Relaxed structures: R3m NiS(10-11) on I4/mmm In(101)

1 cell of NiS(10-11) on 3 of In(101), with [01-1-1] along [1-3-1]; the film is strained by +4.8% and −1.5% in the plane and −1.2% along its normal. The learned potential PET-MAD placed the film on the substrate, for up to three pairs of terminations. DFT then relaxed up to 6 Å on each side of the interface, with the rest of the substrate held and the rest of the film rigid, and the same atoms of each slab alone.

The interface (15 In, 12 Ni and 12 S atoms), relaxed in r2SCAN+rVV10:
39
Lattice="4.9605 2.8819 0 -4.9605 2.8819 0 0 0 38.4" pbc="T T F"
In -1.653 1.05 7.7
In 1.653 1.05 7.7
In 0 3.932 7.7
In 0 0.064 10.407
In -1.653 2.946 10.407
In 1.654 2.946 10.407
In -3.307 1.969 13.038
In 0 1.969 13.038
In 3.307 1.969 13.038
In -3.264 3.709 15.714
In -0.067 3.976 15.705
In -1.512 1.073 15.832
In 1.646 2.728 18.014
In -1.037 1.907 18.907
In 0.705 5.236 19.356
S 2.733 2.05 20.305
Ni -2.186 2.885 20.978
Ni -0.901 0.611 21.375
Ni 1.515 3.505 21.491
S -3.935 2.594 22.232
S -0.385 2.596 22.158
S 2.853 3.022 23.274
Ni -2.105 3.702 23.582
Ni -0.818 1.704 24.323
Ni 1.55 4.582 24.353
S 1.196 0.86 25.107
S -0.442 3.73 25.108
S 2.865 4.092 26.105
Ni 2.865 1.895 26.388
Ni -3.383 2.804 27.257
Ni -0.811 2.804 27.262
S 1.265 2.015 27.942
S -0.499 4.897 27.942
S -2.099 2.233 29.112
Ni 2.865 2.881 29.429
Ni 1.382 0.862 29.843
Ni -0.619 3.745 29.846
S 1.063 2.735 30.808
S 4.664 2.735 30.809

The strained slab of R3m NiS(10-11) alone (12 Ni and 12 S atoms), relaxed in r2SCAN+rVV10:
24
Lattice="4.9605 2.8819 0 -4.9605 2.8819 0 0 0 24" pbc="T T F"
S 2.85 2.21 6.81
Ni -2.111 3.067 7.49
Ni -0.881 0.659 7.996
Ni 1.619 3.542 7.994
S -3.897 2.689 8.497
S -0.325 2.688 8.492
S 2.847 3.036 9.74
Ni -2.118 3.721 10.024
Ni -0.823 1.683 10.753
Ni 1.551 4.566 10.751
S 1.175 0.835 11.511
S -0.449 3.717 11.51
S 2.843 4.08 12.516
Ni 2.843 1.883 12.799
Ni -3.405 2.791 13.668
Ni -0.833 2.791 13.673
S 1.243 2.003 14.353
S -0.521 4.884 14.353
S -2.121 2.22 15.523
Ni 2.843 2.868 15.84
Ni 1.36 0.849 16.254
Ni -0.641 3.732 16.257
S 1.041 2.723 17.219
S 4.642 2.722 17.22
